Relaxed crystal structures

Sc3Te2S2 (C2/m), relaxed in r2SCAN:
{"group": "C2/m", "cell": {"a": 12.667, "b": 3.813, "c": 6.993, "beta": 98.29}, "sites": [["Sc", "2a", 0, 0, 0], ["Sc", "4i", 0.2414, 0, 0.7691], ["Te", "4i", 0.1198, 0, 0.3791], ["S", "4i", 0.3713, 0, 0.0986]]}

Sc3Te2Se2 (C2/m), relaxed in r2SCAN:
{"group": "C2/m", "cell": {"a": 13.674, "b": 4.04, "c": 6.851, "beta": 105.16}, "sites": [["Sc", "2a", 0, 0, 0], ["Sc", "4i", 0.2525, 0, 0.7382], ["Se", "4i", 0.1373, 0, 0.3571], ["Te", "4i", 0.3843, 0, 0.1563]]}

Y3Se2S2 (C2/m), relaxed in r2SCAN:
{"group": "C2/m", "cell": {"a": 13.057, "b": 3.961, "c": 7.026, "beta": 99.74}, "sites": [["Y", "2a", 0, 0, 0], ["Y", "4i", 0.2407, 0, 0.747], ["Se", "4i", 0.1252, 0, 0.3699], ["S", "4i", 0.3719, 0, 0.1071]]}

Y3Te2S2 (C2/m), relaxed in r2SCAN:
{"group": "C2/m", "cell": {"a": 13.326, "b": 4.036, "c": 7.374, "beta": 98.05}, "sites": [["Y", "2a", 0, 0, 0], ["Y", "4i", 0.2401, 0, 0.7615], ["Te", "4i", 0.1177, 0, 0.3791], ["S", "4i", 0.3699, 0, 0.0952]]}

Y3Se2S2 (C2/m), relaxed in r2SCAN:
{"group": "C2/m", "cell": {"a": 13.44, "b": 4.036, "c": 6.942, "beta": 103.76}, "sites": [["Y", "2a", 0, 0, 0], ["Y", "4i", 0.2437, 0, 0.7372], ["S", "4i", 0.1383, 0, 0.3552], ["Se", "4i", 0.3801, 0, 0.1351]]}
